Relaxed structures: I41/amd Sn(110) on Pmn21 Cu2CdSiSe4(010)

4 cells of Sn(110) on 1 of Cu2CdSiSe4(010), with [001] along [001]; the film is strained by +2.9% and −3.2% in the plane and +0.6% along its normal. The learned potential PET-MAD placed the film on the substrate, for up to three pairs of terminations. DFT then relaxed up to 6 Å on each side of the interface, with the rest of the substrate held and the rest of the film rigid, and the same atoms of each slab alone.

The interface (8 Cd, 16 Cu, 32 Se, 8 Si and 24 Sn atoms), relaxed in r2SCAN+rVV10:
88
Lattice="6.5564 0 0 0 7.9889 0 0 0 51.2" pbc="T T F"
Se 5.717 2.194 6.722
Se 5.72 5.81 6.727
Cu 3.556 2.037 7.56
Se 2.246 3.993 7.551
Cu 3.555 5.947 7.566
Si 6.499 4 7.878
Cd 6.414 0.011 8.063
Se 2.561 -0.001 8.161
Cd 3.244 3.994 10.057
Se 5.91 3.996 10.113
Si 3.233 0.001 10.345
Se 5.517 0 10.546
Cu 0 2.005 11.296
Cu 0 5.984 11.296
Se 2.387 1.82 11.425
Se 2.387 6.169 11.425
Se 5.665 2.175 13.549
Se 5.665 5.814 13.549
Cu 3.278 1.989 13.678
Cu 3.278 6 13.678
Se 2.24 3.994 14.47
Si 6.504 3.994 14.671
Cd 6.533 0 14.842
Se 2.626 0 14.864
Cd 3.255 3.994 16.908
Se 5.904 3.994 16.886
Si 3.226 0 17.079
Se 5.519 0 17.279
Cu 0 2.005 18.071
Cu 0 5.984 18.071
Se 2.387 1.82 18.2
Se 2.387 6.169 18.2
Se 5.665 2.175 20.324
Se 5.665 5.814 20.324
Cu 3.278 1.989 20.453
Cu 3.278 6 20.453
Se 2.24 3.994 21.245
Si 6.504 3.994 21.445
Se 2.626 0 21.638
Cd 6.533 0 21.616
Cd 3.255 3.994 23.682
Se 5.904 3.994 23.66
Si 3.226 0 23.853
Se 5.519 0 24.053
Cu 0 2.005 24.846
Cu 0 5.984 24.846
Se 2.387 1.82 24.975
Se 2.387 6.169 24.975
Se 5.665 2.175 27.098
Se 5.665 5.814 27.098
Cu 3.28 2.009 27.22
Cu 3.279 5.985 27.217
Se 2.239 3.997 28.043
Si 6.497 4 28.218
Se 2.615 0.002 28.344
Cd 6.516 0 28.415
Se 5.842 4.022 30.436
Cd 3.19 3.844 30.509
Si 3.198 7.966 30.555
Se 5.507 7.966 30.856
Cu 0.05 2.024 31.544
Se 2.328 6.13 31.63
Se 2.39 1.696 31.815
Cu 6.453 5.912 31.924
Sn 0.006 3.594 33.805
Sn 3.56 3.728 34.316
Sn 5.985 6.931 34.273
Sn 2.994 6.929 34.388
Sn 6.373 1.396 35.98
Sn 2.91 1.466 36.103
Sn 1.272 5.165 36.149
Sn 4.728 5.292 36.569
Sn 0.537 7.388 38.299
Sn 3.646 7.444 38.309
Sn 5.798 3.194 38.394
Sn 2.333 3.292 38.374
Sn 1.321 1.384 40.386
Sn 4.599 1.384 40.386
Sn 2.96 5.379 40.386
Sn 6.239 5.379 40.386
Sn 0.5 3.381 42.512
Sn 3.778 3.381 42.512
Sn 2.139 7.376 42.512
Sn 5.418 7.376 42.512
Sn 2.966 1.379 44.539
Sn 6.245 1.379 44.539
Sn 1.327 5.374 44.539
Sn 4.605 5.374 44.539

The slab of Pmn21 Cu2CdSiSe4(010) alone (8 Cd, 16 Cu, 32 Se and 8 Si atoms), relaxed in r2SCAN+rVV10:
64
Lattice="6.5564 0 0 0 7.9889 0 0 0 38.4" pbc="T T F"
Se 5.717 2.194 6.659
Se 5.72 5.81 6.664
Cu 3.556 2.037 7.497
Se 2.246 3.993 7.488
Cu 3.555 5.947 7.503
Si 6.499 4 7.815
Cd 6.414 0.011 8
Se 2.561 -0.001 8.098
Cd 3.244 3.994 9.994
Se 5.91 3.996 10.05
Si 3.233 0.001 10.281
Se 5.517 0 10.482
Cu 0 2.005 11.233
Cu 0 5.984 11.233
Se 2.387 1.82 11.362
Se 2.387 6.169 11.362
Se 5.665 2.175 13.486
Se 5.665 5.814 13.486
Cu 3.278 1.989 13.615
Cu 3.278 6 13.615
Se 2.24 3.994 14.407
Si 6.504 3.994 14.607
Se 2.626 0 14.8
Cd 6.533 0 14.779
Cd 3.255 3.994 16.844
Se 5.904 3.994 16.822
Si 3.226 0 17.015
Se 5.519 0 17.216
Cu 0 2.005 18.008
Cu 0 5.984 18.008
Se 2.387 1.82 18.137
Se 2.387 6.169 18.137
Se 5.665 2.175 20.261
Se 5.665 5.814 20.261
Cu 3.278 1.989 20.39
Cu 3.278 6 20.39
Se 2.24 3.994 21.182
Si 6.504 3.994 21.382
Se 2.626 0 21.575
Cd 6.533 0 21.553
Cd 3.255 3.994 23.619
Se 5.904 3.994 23.597
Si 3.226 0 23.79
Se 5.519 0 23.99
Cu 0 2.005 24.782
Cu 0 5.984 24.782
Se 2.387 1.82 24.911
Se 2.387 6.169 24.911
Se 5.665 2.175 27.035
Se 5.665 5.814 27.035
Cu 3.278 1.967 27.168
Cu 3.278 6.02 27.168
Se 2.243 3.993 27.917
Si 6.513 3.994 28.127
Cd 6.509 0 28.401
Se 2.624 7.988 28.359
Se 5.839 3.991 30.321
Cd 3.138 3.994 30.394
Si 3.203 7.988 30.592
Cu 0.26 1.939 30.916
Cu 0.262 6.041 30.919
Se 5.519 7.985 30.906
Se 2.435 1.816 31.741
Se 2.435 6.171 31.742

The strained slab of I41/amd Sn(110) alone (24 Sn atoms), relaxed in r2SCAN+rVV10:
24
Lattice="6.5564 0 0 0 7.9889 0 0 0 24" pbc="T T F"
Sn 1.454 2.695 6.838
Sn 4.73 2.695 6.837
Sn 3.092 6.69 6.839
Sn 6.37 6.689 6.838
Sn 3.154 0.955 8.761
Sn 6.432 0.955 8.759
Sn 1.515 4.949 8.76
Sn 4.794 4.949 8.76
Sn 2.835 3.026 10.973
Sn 6.113 3.026 10.972
Sn 1.196 7.021 10.972
Sn 4.476 7.02 10.973
Sn 1.488 1.226 12.994
Sn 4.766 1.226 12.994
Sn 3.127 5.221 12.994
Sn 6.405 5.221 12.994
Sn 0.667 3.223 15.119
Sn 3.945 3.223 15.119
Sn 2.306 7.217 15.119
Sn 5.584 7.217 15.119
Sn 3.133 1.221 17.147
Sn 6.411 1.221 17.147
Sn 1.494 5.216 17.147
Sn 4.772 5.216 17.147
